Relaxed point defects in Bi2SO6 (C2/c)

Each is one defect in a periodic cell, named by the atoms that it adds and removes. Nearby atoms may have rearranged, and its site needn't be the most stable one. Unless it was free, the lattice is the bulk crystal's, which may come from another functional.

One O vacancy (Bi20O59S10, charge +2), relaxed in r2SCAN:
89
Lattice="-7.113 6.3447 -0.0124 -4.7533 -6.3447 -7.8554 -2.3596 -8.4596 7.843" pbc="T T T"
O -5.141 -5.3 -7.08
O -8.655 -2.008 -6.903
O -6.519 -3.57 -6.149
S -5.354 -4.449 -5.881
O -11.302 -1.554 -5.621
O -9.131 -4.17 -4.872
O -9.179 0.151 -4.895
O -5.668 -9.563 -4.717
O -5.652 -5.324 -4.735
Bi -8.122 -6.367 -4.596
Bi -8.092 -2.213 -4.634
Bi -10.895 -4.285 -3.289
Bi -3.778 -1.914 -3.255
Bi -10.919 -0.249 -3.334
O -6.292 -3.122 -3.18
O -6.233 1.068 -3.156
O -6.07 -7.421 -3.113
O -9.892 -2.201 -3.057
O -9.854 -6.424 -2.998
O -7.71 -0.589 -2.251
O -7.678 -8.971 -2.244
O -7.611 -4.89 -2.241
O -7.794 3.578 -2.229
S -6.449 -4.004 -1.999
S -6.502 0.206 -1.988
S -6.553 -12.48 -1.934
S -6.426 -8.269 -1.936
O -5.194 -4.751 -1.781
O -5.298 -9.17 -1.653
O -12.477 -6.97 -1.672
O -5.302 -0.642 -1.736
O -10.379 -8.564 -0.987
O -10.311 -4.363 -1.029
O -10.374 -0.156 -1.042
O -3.201 -2.217 -0.905
O -6.798 -11.607 -0.77
O -6.64 -7.382 -0.775
Bi -9.234 -6.296 -0.763
O -6.712 -3.165 -0.811
O -6.704 1.051 -0.794
Bi -9.314 -10.535 -0.659
Bi -9.283 -2.09 -0.666
Bi -2.158 0.081 -0.632
Bi -2.166 -4.159 -0.433
Bi -12.056 -8.502 0.574
Bi -4.904 -6.378 0.64
Bi -12.019 -4.262 0.649
Bi -4.932 2.076 0.628
O -7.473 -5.295 0.727
Bi -4.921 -2.109 0.652
O -7.484 -1.078 0.736
O -7.413 -9.49 0.807
O -7.558 3.158 0.773
O -3.871 -8.351 0.926
O -10.872 -6.232 0.926
O -3.802 -4.066 1.011
O -3.867 0.128 0.98
O -8.91 -3.588 1.625
O -8.903 0.649 1.605
O -1.832 -1.483 1.727
O -8.894 -7.885 1.761
S -7.737 -4.441 1.901
S -7.724 -0.206 1.905
S -7.632 -8.645 1.984
S -7.78 4.012 1.983
O -6.483 -12.144 2.238
O -6.483 -7.765 2.218
O -6.53 -3.671 2.24
O -6.52 0.597 2.186
O -4.463 -10.413 2.942
Bi -10.304 -6.462 3.041
O -4.418 -6.21 2.98
O -4.452 -2.018 2.977
O -8.056 -5.331 3.054
O -8.021 -1.045 3.079
O -7.818 -9.51 3.177
Bi -3.368 -8.472 3.249
Bi -3.385 -4.24 3.335
Bi -6.124 -6.263 4.571
Bi -6.145 -2.085 4.56
O -1.53 -5.29 4.736
O -8.724 -3.186 4.677
O -5.123 -8.494 4.868
O -5.081 -4.277 4.918
O -3.006 -6.944 5.646
S -8.958 -4.051 5.856
O -7.745 -4.849 6.119
O -5.611 -6.404 6.892
O -9.187 -3.181 7.04

One O vacancy (Bi20O59S10, charge +1, atomic moments summing to 0.6 μB), loosely relaxed in r2SCAN:
89
Lattice="-7.113 6.3447 -0.0124 -4.7533 -6.3447 -7.8554 -2.3596 -8.4596 7.843" pbc="T T T"
O -5.118 -5.308 -7.078
O -8.635 -2.035 -6.922
O -6.51 -3.591 -6.152
S -5.337 -4.452 -5.888
O -11.278 -1.558 -5.673
O -9.147 -4.146 -4.881
O -9.147 0.064 -4.949
O -5.64 -9.551 -4.739
O -5.607 -5.32 -4.726
Bi -8.115 -6.368 -4.594
Bi -8.101 -2.17 -4.618
Bi -10.882 -4.22 -3.296
Bi -3.743 -1.983 -3.278
Bi -10.836 -0.072 -3.279
O -6.279 -3.138 -3.153
O -6.279 1.068 -3.164
O -6.103 -7.382 -3.12
O -9.839 -6.422 -2.994
O -9.858 -2.164 -3.026
O -7.685 -8.977 -2.266
O -7.654 -4.871 -2.234
O -7.723 -0.607 -2.243
O -7.77 3.61 -2.244
S -6.537 -12.478 -1.96
S -6.442 -8.247 -1.962
S -6.48 -4.01 -1.976
S -6.524 0.209 -1.985
O -5.307 -9.143 -1.675
O -12.456 -6.959 -1.705
O -5.248 -4.786 -1.726
O -5.319 -0.614 -1.725
O -10.36 -8.565 -0.987
O -10.326 -4.351 -1.012
O -10.379 -0.152 -0.984
O -3.226 -2.195 -0.924
O -6.78 -11.613 -0.787
O -6.673 -7.384 -0.783
O -6.742 -3.161 -0.794
O -6.757 1.068 -0.805
Bi -9.299 -10.54 -0.668
Bi -9.262 -6.305 -0.722
Bi -9.294 -2.091 -0.657
Bi -2.171 0.064 -0.634
Bi -2.203 -4.165 -0.549
Bi -12.048 -8.52 0.601
Bi -12.028 -4.268 0.64
Bi -4.936 2.085 0.641
Bi -4.928 -6.391 0.655
Bi -4.924 -2.125 0.658
O -7.554 3.152 0.743
O -7.405 -9.512 0.799
O -7.493 -5.304 0.752
O -7.478 -1.074 0.756
O -3.886 -8.367 0.945
O -10.918 -6.246 0.954
O -3.829 -4.089 0.976
O -3.866 0.131 0.983
O -8.912 -3.59 1.65
O -8.914 0.626 1.647
O -8.893 -7.901 1.744
O -1.816 -1.48 1.708
S -7.744 -4.449 1.93
S -7.721 -0.206 1.928
S -7.755 4.013 1.944
S -7.647 -8.663 1.976
O -6.47 -12.133 2.218
O -6.488 -7.79 2.221
O -6.528 -3.676 2.239
O -6.52 0.607 2.197
O -4.439 -10.435 2.939
O -4.414 -6.226 2.984
O -4.437 -2.008 2.966
Bi -10.421 -6.444 3.143
O -8.054 -5.325 3.088
O -7.983 -1.059 3.104
O -7.833 -9.534 3.165
Bi -3.365 -8.478 3.251
Bi -3.368 -4.254 3.299
Bi -6.122 -6.281 4.571
Bi -6.127 -2.074 4.562
O -1.531 -5.276 4.716
O -8.687 -3.166 4.679
O -5.092 -8.527 4.869
O -5.065 -4.303 4.904
O -2.987 -6.946 5.628
S -8.93 -4.03 5.855
O -7.726 -4.841 6.12
O -5.609 -6.417 6.882
O -9.169 -3.165 7.034

One Bi vacancy (Bi19O60S10, charge -3), loosely relaxed in r2SCAN:
89
Lattice="-7.113 6.3447 -0.0124 -4.7533 -6.3447 -7.8554 -2.3596 -8.4596 7.843" pbc="T T T"
O -5.105 -5.304 -7.102
O -8.578 -2.235 -6.894
O -6.473 -3.633 -6.087
S -5.273 -4.468 -5.916
O -11.298 -1.637 -5.47
O -9.213 -4.13 -4.904
O -5.797 -9.592 -4.741
O -5.468 -5.334 -4.728
Bi -8.156 -2.086 -4.698
O -9.097 0.023 -4.661
Bi -8.136 -6.318 -4.613
Bi -10.867 -4.208 -3.283
Bi -3.712 -2.1 -3.272
Bi -10.845 -0.024 -3.331
O -6.298 -7.36 -3.169
O -6.149 -3.165 -3.107
O -6.296 1.02 -3.146
O -9.829 -6.379 -3.032
O -2.783 -4.294 -2.966
O -9.806 -2.257 -2.961
O -7.655 -9.122 -2.298
O -7.746 3.525 -2.317
O -7.692 -4.784 -2.249
O -7.679 -0.695 -2.196
S -6.52 -12.471 -1.999
S -6.512 -8.249 -2.012
S -6.474 -4.015 -1.951
S -6.536 0.192 -1.944
O -12.389 -6.882 -1.848
O -5.279 -9.014 -1.746
O -5.326 -4.886 -1.636
O -5.304 -0.562 -1.636
O -10.165 -8.482 -1.143
O -10.373 -4.331 -1.033
O -3.223 -2.198 -0.958
O -10.3 -0.111 -0.959
O -6.724 -11.623 -0.816
O -6.789 -7.418 -0.82
O -6.728 -3.148 -0.775
O -6.849 1.083 -0.815
Bi -2.191 -4.198 -0.685
Bi -9.284 -2.118 -0.705
Bi -9.383 -10.471 -0.637
Bi -9.362 -6.384 -0.621
Bi -2.14 0.063 -0.622
Bi -4.886 -6.379 0.622
Bi -4.925 2.184 0.636
Bi -12.014 -4.272 0.651
Bi -4.901 -2.104 0.66
O -7.513 -9.533 0.76
O -7.431 -5.325 0.773
O -7.461 -1.077 0.775
O -7.48 3.154 0.802
O -3.856 -8.368 0.933
O -3.888 -4.12 0.929
O -10.846 -6.067 1
O -3.87 0.131 0.993
O -8.941 0.6 1.641
O -8.899 -7.837 1.701
O -8.86 -3.617 1.665
O -1.775 -1.458 1.678
S -7.709 -8.68 1.945
S -7.68 -4.454 1.941
S -7.748 -0.215 1.943
S -7.754 3.994 1.991
O -6.426 -12.104 2.166
O -6.497 -7.883 2.187
O -6.477 -3.646 2.211
O -6.564 0.601 2.238
O -4.441 -10.428 2.959
O -4.433 -6.267 2.951
O -4.395 -1.978 2.966
O -7.954 -9.541 3.116
O -7.945 -5.311 3.115
O -8.036 -1.078 3.103
Bi -10.494 -6.463 3.2
Bi -3.378 -8.482 3.277
Bi -3.408 -4.241 3.28
Bi -6.112 -6.321 4.598
Bi -6.119 -2.032 4.634
O -1.641 -5.252 4.666
O -8.704 -3.182 4.68
O -5.024 -8.547 4.893
O -5.11 -4.35 4.865
O -2.948 -6.988 5.646
S -8.978 -4.028 5.87
O -7.752 -4.805 6.167
O -5.619 -6.433 6.849
O -9.342 -3.187 6.996

One S vacancy (Bi20O60S9, charge -6), loosely relaxed in r2SCAN:
89
Lattice="-7.113 6.3447 -0.0124 -4.7533 -6.3447 -7.8554 -2.3596 -8.4596 7.843" pbc="T T T"
O -8.824 -1.93 -7.076
O -5.913 -5.698 -7.044
Bi -10.9 0.793 -6.521
O -7.352 -3.773 -6.13
O -11.383 -1.527 -5.543
Bi -7.093 -5.718 -5.252
O -9.567 -3.79 -4.92
Bi -8.222 -2.109 -4.906
O -9.377 0.12 -4.845
O -4.993 -5.419 -4.695
O -12.656 -3.352 -4.677
Bi -3.7 -2.262 -3.5
O -6.165 -7.431 -3.164
Bi -3.762 -6.358 -3.155
Bi -10.828 -4.215 -3.175
O -6.106 -3.207 -3.225
O -6.269 1.024 -3.213
O -6.23 -11.608 -2.862
O -9.987 -6.361 -2.848
O -2.727 -4.35 -2.848
O -9.765 -2.252 -2.818
O -7.66 -4.808 -2.395
O -7.576 -9.156 -2.285
O -7.752 3.567 -2.278
O -7.721 -0.594 -2.229
S -6.452 -8.261 -1.991
S -6.492 -3.999 -2.038
S -6.502 0.203 -2.005
S -6.492 -12.607 -1.827
O -5.32 -0.641 -1.762
O -12.483 -7.181 -1.683
O -5.248 -9.031 -1.617
O -5.346 -4.84 -1.632
O -10.055 -8.528 -1.152
O -3.354 -2.363 -0.985
O -6.787 -7.385 -0.853
O -10.181 -4.24 -0.899
O -6.817 -3.098 -0.918
Bi -2.307 -0.045 -0.859
O -6.712 1.087 -0.851
O -10.272 0.029 -0.755
Bi -9.27 -6.389 -0.738
Bi -9.249 -2.106 -0.671
Bi -9.428 -10.508 -0.641
Bi -2.177 -4.208 -0.636
O -6.689 -11.94 -0.509
O -7.428 -9.579 0.716
Bi -4.882 -6.277 0.679
O -7.486 -5.24 0.717
Bi -4.846 -2.08 0.738
Bi -4.785 2.209 0.675
Bi -11.926 -4.264 0.768
O -7.341 -1.073 0.828
O -3.823 -0.039 0.805
O -10.792 -6.143 0.878
O -7.249 3.021 0.858
O -3.881 -8.256 1.037
O -3.851 -4.152 1.019
O -8.845 -3.474 1.615
O -9.005 -8.072 1.699
O -1.846 -1.868 1.666
O -8.803 0.609 1.713
S -7.709 -8.736 1.894
S -7.772 -4.434 1.915
S -7.603 -0.192 1.984
S -7.679 3.841 1.997
O -6.621 -7.784 2.102
O -6.41 0.609 2.25
O -5.742 -12.044 2.341
O -6.536 -3.752 2.318
O -4.451 -6.143 2.922
O -8.208 -5.33 2.997
O -11.26 -3.987 2.979
O -4.414 -2.188 2.997
O -7.813 -9.637 3.064
Bi -10.627 -6.388 3.145
O -7.87 -1.028 3.173
Bi -3.333 -8.312 3.257
Bi -3.403 -4.129 3.339
O -5.185 -8.404 4.508
Bi -6.16 -6.316 4.503
Bi -6.02 -2.015 4.603
O -8.711 -3.152 4.701
O -5.032 -4.373 4.93
O -2.99 -6.964 5.67
S -8.954 -4.016 5.87
O -7.739 -4.813 6.122
O -5.641 -6.492 6.684
O -9.282 -3.204 7.039

One interstitial O atom (Bi20O61S10, charge -2), loosely relaxed in r2SCAN:
91
Lattice="-7.113 6.3447 -0.0124 -4.7533 -6.3447 -7.8554 -2.3596 -8.4596 7.843" pbc="T T T"
O -4.999 -5.317 -7.04
O -8.56 -2.106 -6.849
O -6.558 -3.75 -6.138
S -5.307 -4.47 -5.869
O -11.358 -1.668 -5.555
O -9.175 -4.102 -4.88
O -9.265 -0.041 -4.948
O -5.507 -5.363 -4.701
Bi -8.149 -6.325 -4.572
Bi -8.135 -2.118 -4.59
Bi -10.887 -4.21 -3.316
Bi -3.775 -2.135 -3.268
Bi -10.856 0.018 -3.341
O -6.234 1.096 -3.181
O -6.345 -7.358 -3.135
O -9.888 -6.366 -3.099
O -6.238 -3.221 -3.143
O -2.846 -4.315 -2.995
O -9.778 -2.245 -2.926
O -7.729 3.525 -2.423
O -7.7 -0.562 -2.252
O -7.774 -9.033 -2.205
O -7.745 -4.786 -2.143
S -6.575 -12.477 -2.015
S -6.565 -8.224 -1.958
S -6.499 0.265 -1.998
S -6.506 -4.024 -1.933
O -12.484 -6.965 -1.83
O -5.371 -9.054 -1.741
O -5.316 -0.563 -1.691
O -5.348 -4.89 -1.65
O -10.407 -4.322 -1.127
O -10.435 -8.679 -1.018
O -3.175 -2.166 -0.968
O -10.312 -0.141 -0.966
O -6.792 -11.651 -0.827
O -6.763 -7.372 -0.767
O -6.685 -3.095 -0.794
O -6.762 1.146 -0.841
Bi -9.291 2.12 -0.751
Bi -9.312 -10.564 -0.697
Bi -9.256 -2.079 -0.708
Bi -2.222 0.037 -0.668
Bi -9.365 -6.156 -0.356
Bi -12.162 -8.654 0.583
Bi -4.892 -6.387 0.615
Bi -11.903 -4.229 0.666
Bi -4.868 -2.14 0.671
Bi -4.95 2.121 0.672
O -7.593 3.152 0.747
O -7.515 -9.503 0.762
O -11.345 -6.677 0.837
O -7.318 -5.236 0.784
O -7.307 -0.963 0.77
O -3.861 -8.422 0.917
O -3.797 -4.141 0.854
O -3.949 0.135 0.986
O -9.913 -4.879 1.315
O -1.83 -1.41 1.633
O -8.924 0.572 1.626
O -8.89 -7.772 1.687
O -8.225 -3.197 1.809
S -7.718 -8.656 1.94
S -0.742 -2.355 1.946
S -7.662 -0.128 1.93
S -7.407 -4.367 1.993
O -6.503 -7.87 2.212
O -6.552 0.808 2.194
O -6.552 -12.022 2.268
O -6.016 -3.908 2.281
O -4.386 -6.347 2.949
O -4.515 -10.443 3.048
Bi -10.489 -6.283 2.984
O -4.359 -1.972 2.966
O -8.007 -9.51 3.104
O -7.831 -5.218 3.131
O -1.14 -3.208 3.076
O -7.854 -0.952 3.136
Bi -3.443 -4.273 3.246
Bi -3.383 -8.469 3.291
Bi -6.113 -6.334 4.576
Bi -6.101 -1.997 4.623
O -1.624 -5.248 4.67
O -8.681 -3.133 4.668
O -5.035 -8.546 4.893
O -5.033 -4.411 4.911
O -3.015 -6.969 5.583
S -8.994 -4.028 5.8
O -7.77 -4.745 6.192
O -5.673 -6.421 6.872
O -9.442 -3.195 6.933

One interstitial O atom (Bi20O61S10, charge -1, atomic moments summing to 0.9 μB), loosely relaxed in r2SCAN:
91
Lattice="-7.113 6.3447 -0.0124 -4.7533 -6.3447 -7.8554 -2.3596 -8.4596 7.843" pbc="T T T"
O -5.033 -5.293 -7.052
O -8.597 -2.074 -6.872
O -6.567 -3.697 -6.147
S -5.327 -4.445 -5.877
O -11.306 -1.61 -5.617
O -9.168 -4.121 -4.888
O -9.22 0.045 -4.933
O -5.779 -9.535 -4.763
O -5.539 -5.331 -4.709
Bi -8.131 -6.337 -4.58
Bi -8.129 -2.149 -4.591
Bi -3.76 -6.323 -3.301
Bi -10.884 -4.214 -3.316
Bi -3.77 -2.096 -3.274
O -6.287 -3.19 -3.155
O -6.286 1.101 -3.172
O -6.316 -7.368 -3.143
O -9.843 -6.389 -3.033
O -2.773 -4.326 -3.001
O -9.796 -2.236 -2.959
O -7.727 3.566 -2.351
O -7.722 -0.58 -2.255
O -7.76 -9.041 -2.225
O -7.728 -4.819 -2.159
S -6.561 -12.48 -2.013
S -6.553 -8.231 -1.966
S -6.511 -4.015 -1.952
S -6.527 0.249 -1.99
O -12.473 -6.961 -1.812
O -5.361 -9.061 -1.721
O -5.322 -4.849 -1.692
O -5.33 -0.563 -1.711
O -10.403 -4.329 -1.117
O -10.396 -8.627 -0.995
O -3.19 -2.181 -0.97
O -10.333 -0.133 -0.986
O -6.782 -11.631 -0.837
O -6.775 -7.37 -0.786
O -6.708 -3.11 -0.799
O -6.785 1.118 -0.825
Bi -9.3 -10.548 -0.692
Bi -2.193 -4.206 -0.696
Bi -9.277 -2.076 -0.704
Bi -2.206 0.044 -0.648
Bi -9.321 -6.215 -0.518
Bi -12.116 -8.589 0.599
Bi -4.898 -6.4 0.632
Bi -11.968 -4.249 0.662
Bi -4.884 -2.134 0.673
Bi -4.938 2.096 0.669
O -7.562 3.152 0.747
O -7.506 -9.504 0.762
O -11.315 -6.533 0.798
O -7.298 -5.235 0.793
O -7.349 -1.031 0.767
O -3.856 -8.415 0.935
O -3.836 -4.143 0.9
O -3.912 0.124 0.968
O -9.932 -5.016 1.306
O -1.807 -1.429 1.648
O -8.917 0.553 1.643
O -8.904 -7.783 1.68
O -8.503 -3.342 1.735
S -7.726 -8.649 1.939
S -7.67 -0.181 1.93
S -7.798 4.007 1.929
S -7.488 -4.371 1.98
O -6.512 -7.86 2.211
O -6.532 0.72 2.198
O -6.553 -12.017 2.255
O -6.195 -3.709 2.281
O -4.499 -10.441 3.041
O -4.407 -6.303 2.951
O -4.364 -1.977 2.967
O -8.003 -9.505 3.109
O -7.848 -5.222 3.133
O -7.871 -1.025 3.124
Bi -10.494 -6.355 3.17
Bi -3.389 -8.469 3.289
Bi -3.404 -4.271 3.26
Bi -6.107 -6.321 4.582
Bi -6.092 -2.02 4.603
O -1.601 -5.267 4.661
O -8.664 -3.14 4.676
O -5.052 -8.545 4.899
O -5.033 -4.385 4.897
O -3.006 -6.968 5.593
S -8.941 -4.026 5.824
O -7.724 -4.793 6.149
O -5.644 -6.431 6.879
O -9.297 -3.186 6.988

One interstitial Bi atom (Bi21O60S10, charge +5), loosely relaxed in r2SCAN:
91
Lattice="-7.113 6.3447 -0.0124 -4.7533 -6.3447 -7.8554 -2.3596 -8.4596 7.843" pbc="T T T"
O -5.226 -5.237 -7.156
O -8.908 -1.98 -6.785
O -6.762 -3.678 -6.181
S -5.501 -4.4 -5.973
O -11.349 -1.375 -5.588
O -9.269 -4.197 -4.872
O -5.542 -5.222 -4.77
O -9.109 0.075 -4.835
O -12.639 -3.198 -4.697
Bi -8.111 -6.399 -4.636
Bi -8.203 -2.18 -4.623
Bi -10.883 -4.253 -3.351
Bi -3.774 -6.291 -3.291
Bi -3.766 -2.134 -3.199
O -6.075 -7.408 -3.109
O -6.034 -3.197 -3.059
O -6.106 1.08 -3.085
O -9.843 -6.457 -3.021
O -2.709 -4.239 -2.962
O -9.897 -2.206 -3.006
O -7.913 -8.713 -2.281
O -7.588 -4.887 -2.327
O -7.62 -0.595 -2.334
O -7.574 3.603 -2.158
S -6.719 -12.384 -2
S -6.549 -8.226 -2.002
S -6.42 0.191 -1.951
S -6.414 -4.095 -1.947
O -5.616 -9.379 -1.765
O -5.259 -0.664 -1.664
O -5.247 -4.954 -1.599
O -12.596 -6.355 -1.311
O -7.499 -11.458 -1.052
O -10.175 -0.032 -1.06
O -10.61 -8.44 -0.974
O -10.032 -4.438 -0.969
O -3.259 -2.237 -1.035
Bi -9.207 -6.652 -0.914
Bi -9.031 -1.912 -0.933
O -6.73 -3.253 -0.768
O -6.748 1.011 -0.776
Bi -9.822 -10.592 -0.744
O -6.585 -7.472 -0.732
Bi -9.231 2.191 -0.681
Bi -2.24 -0.013 -0.616
Bi -6.166 -10.421 0.295
Bi -4.74 -6.285 0.539
Bi -4.937 -2.142 0.61
O -8.065 -9.517 0.708
Bi -12.215 -8.467 0.742
Bi -5.063 1.988 0.724
O -10.763 -2.162 0.79
O -7.331 -1.079 0.79
O -7.358 3.183 0.816
O -7.068 -5.435 0.879
O -3.868 -4.194 0.882
Bi -10.4 -4.184 1.047
O -3.919 0.051 0.985
O -10.73 -6.215 1.077
O -8.451 -3.567 1.57
O -8.91 0.535 1.629
O -1.85 -1.613 1.7
O -8.647 -7.535 1.879
S -7.687 -0.216 1.936
O -6.705 -11.895 1.994
S -7.823 -8.701 2.023
O -6.363 -8.478 2.015
S -7.354 -4.539 1.988
S -7.699 4.027 1.983
O -6.538 0.671 2.243
O -6.218 -3.672 2.298
O -4.437 -1.976 2.912
O -4.375 -6.27 2.962
O -11.18 -4.133 2.967
O -8.189 -9.555 3.137
O -7.907 -1.071 3.128
O -7.832 -5.249 3.164
Bi -3.42 -4.219 3.196
Bi -3.31 -8.252 3.524
Bi -10.396 -6.496 3.478
Bi -6.109 -2.137 4.422
Bi -6.093 -6.366 4.595
O -1.713 -5.319 4.618
O -5.103 -4.321 4.792
O -8.574 -3.113 4.75
O -5.004 -8.577 4.883
O -2.879 -7.161 5.628
S -8.78 -3.98 5.93
O -7.539 -4.761 6.187
O -5.665 -6.537 6.83
O -9.047 -3.126 7.109

One interstitial Bi atom (Bi21O60S10, charge +3), loosely relaxed in r2SCAN:
91
Lattice="-7.113 6.3447 -0.0124 -4.7533 -6.3447 -7.8554 -2.3596 -8.4596 7.843" pbc="T T T"
O -8.268 -2.287 -7.122
O -6.084 -4.429 -7.048
O -11.346 0.533 -6.915
S -4.905 -4.816 -6.146
S -12.255 -2.367 -5.818
Bi -6.96 -3.089 -5.503
O -10.95 -1.752 -5.472
O -8.786 -4.234 -5.135
O -5.552 -5.298 -4.903
O -12.688 -3.215 -4.679
O -9.487 0.47 -4.66
Bi -8.111 -6.464 -4.633
Bi -8.784 -1.363 -4.077
Bi -10.889 -4.25 -3.246
Bi -3.767 -1.989 -3.19
O -6.413 1.118 -3.178
O -9.848 -6.391 -3.113
O -6.348 -3.136 -3.094
O -6.219 -7.349 -3.049
O -12.944 -5.292 -3.038
Bi -4.087 -5.91 -2.891
O -2.822 -4.055 -2.761
O -10.194 -1.905 -2.702
O -7.677 -9.126 -2.398
O -7.825 -4.824 -2.256
O -7.87 -0.523 -2.201
O -7.682 3.85 -2.089
S -6.615 0.3 -1.986
S -6.54 -8.283 -1.947
S -13.345 -6.212 -1.937
S -6.721 -3.916 -1.9
O -12.223 -7.132 -1.653
O -5.456 -0.55 -1.718
O -5.375 -9.114 -1.611
O -5.514 -4.674 -1.458
O -10.161 -8.729 -1.23
Bi -9.102 -10.67 -1.08
O -10.408 -4.307 -1.034
O -3.262 -2.059 -0.918
O -6.927 -7.493 -0.765
O -3.302 -6.218 -0.777
O -7.089 -3.014 -0.819
O -6.892 1.137 -0.815
O -6.492 -11.747 -0.723
Bi -9.272 -6.221 -0.732
Bi -2.16 -0.024 -0.699
Bi -2.142 -4.059 -0.542
Bi -9.411 -1.941 -0.491
Bi -11.564 -8.606 0.458
Bi -4.905 2.023 0.528
Bi -4.935 -10.55 0.63
Bi -4.975 -2.089 0.645
O -7.618 -5.245 0.663
O -7.642 -9.702 0.844
Bi -5.021 -6.312 0.774
O -7.478 -0.992 0.763
O -7.299 3.128 0.843
O -3.859 -0.01 0.889
O -3.951 -8.268 1.04
O -10.929 -6.12 0.965
O -3.885 -4.07 1.017
O -9.066 -7.883 1.559
O -9.001 -3.538 1.638
O -1.462 -1.409 1.748
O -8.855 0.723 1.693
S -7.87 -8.684 1.905
S -7.832 -4.413 1.876
S -7.69 -0.143 1.956
O -6.486 -12.091 2.057
O -6.669 -7.875 2.121
O -6.6 -3.665 2.152
O -6.454 0.613 2.232
O -4.37 -6.3 2.933
O -4.372 -2.082 2.856
O -4.464 -10.429 3.02
O -8.121 -5.314 3.008
O -7.99 -1.022 3.106
O -8.158 -9.431 3.16
Bi -10.552 -6.105 3.237
Bi -3.311 -4.258 3.177
Bi -3.331 -8.428 3.302
Bi -6.116 -2.107 4.446
Bi -6.19 -6.375 4.509
O -5.131 -4.384 4.692
O -8.444 -3.18 4.71
O -5.023 -8.53 4.898
O -2.719 -6.887 5.542
S -8.687 -4.044 5.882
O -7.644 -5.085 5.987
O -5.624 -6.591 6.714
O -8.597 -3.243 7.116

One interstitial Bi atom (Bi21O60S10, charge +4, atomic moments summing to 0.9 μB), loosely relaxed in r2SCAN:
91
Lattice="-7.113 6.3447 -0.0124 -4.7533 -6.3447 -7.8554 -2.3596 -8.4596 7.843" pbc="T T T"
O -5.218 -5.22 -7.163
O -8.886 -1.955 -6.768
O -6.757 -3.674 -6.179
S -5.495 -4.395 -5.975
O -11.352 -1.393 -5.566
O -9.243 -4.206 -4.851
O -5.532 -5.224 -4.778
O -9.104 0.068 -4.815
O -12.693 -3.198 -4.71
Bi -8.109 -6.399 -4.639
Bi -8.196 -2.183 -4.606
Bi -3.765 -6.295 -3.283
Bi -10.86 -4.262 -3.304
Bi -3.7 -2.134 -3.24
O -6.078 -7.403 -3.111
O -6.079 -3.199 -3.089
O -6.098 1.074 -3.066
O -9.843 -6.476 -3.038
O -2.698 -4.252 -2.963
O -9.892 -2.206 -2.991
O -7.901 -8.732 -2.287
O -7.582 -4.917 -2.323
O -7.619 -0.587 -2.296
O -7.557 3.598 -2.144
S -6.736 -12.387 -2.009
S -6.544 -8.235 -2.011
S -6.417 -4.098 -1.97
S -6.41 0.192 -1.927
O -5.599 -9.385 -1.792
O -5.234 -4.935 -1.632
O -5.256 -0.665 -1.64
O -12.616 -6.339 -1.304
O -7.53 -11.458 -1.079
O -10.064 -4.47 -1.061
O -10.175 -0.036 -1.057
O -10.632 -8.44 -1
O -3.218 -2.226 -1.04
Bi -9.232 -6.62 -0.905
Bi -9.04 -1.921 -0.894
O -6.727 -3.258 -0.785
O -6.729 1.027 -0.756
Bi -9.847 -10.586 -0.745
O -6.566 -7.5 -0.729
Bi -9.213 2.193 -0.677
Bi -2.243 -0.009 -0.616
Bi -6.19 -10.417 0.267
Bi -4.725 -6.319 0.556
Bi -4.922 -2.16 0.587
O -8.099 -9.508 0.72
Bi -5.057 2 0.743
Bi -12.18 -8.418 0.759
O -10.74 -2.043 0.831
O -7.334 -1.079 0.777
O -7.368 3.191 0.816
O -7.124 -5.432 0.858
O -3.83 -4.176 0.877
O -3.921 0.06 0.984
O -10.771 -6.342 1.073
Bi -10.461 -4.198 1.055
O -8.46 -3.546 1.584
O -8.894 0.55 1.619
O -1.845 -1.58 1.68
O -8.618 -7.523 1.91
S -7.679 -0.214 1.924
O -6.702 -11.886 1.997
S -7.821 -8.707 2.03
O -6.355 -8.504 2.005
S -7.374 -4.529 1.968
S -7.711 4.033 1.987
O -6.523 0.659 2.229
O -6.204 -3.693 2.263
O -4.428 -1.984 2.897
O -4.373 -6.278 2.961
O -8.181 -9.56 3.147
O -11.242 -4.158 3.099
O -7.909 -1.069 3.113
O -7.828 -5.233 3.162
Bi -3.412 -4.218 3.182
Bi -3.316 -8.281 3.508
Bi -10.388 -6.493 3.47
Bi -6.108 -2.15 4.406
Bi -6.098 -6.362 4.591
O -1.719 -5.33 4.608
O -5.107 -4.317 4.783
O -8.569 -3.114 4.755
O -5.022 -8.553 4.886
O -2.88 -7.173 5.622
S -8.777 -3.97 5.944
O -7.53 -4.746 6.203
O -5.679 -6.53 6.832
O -9.051 -3.111 7.111
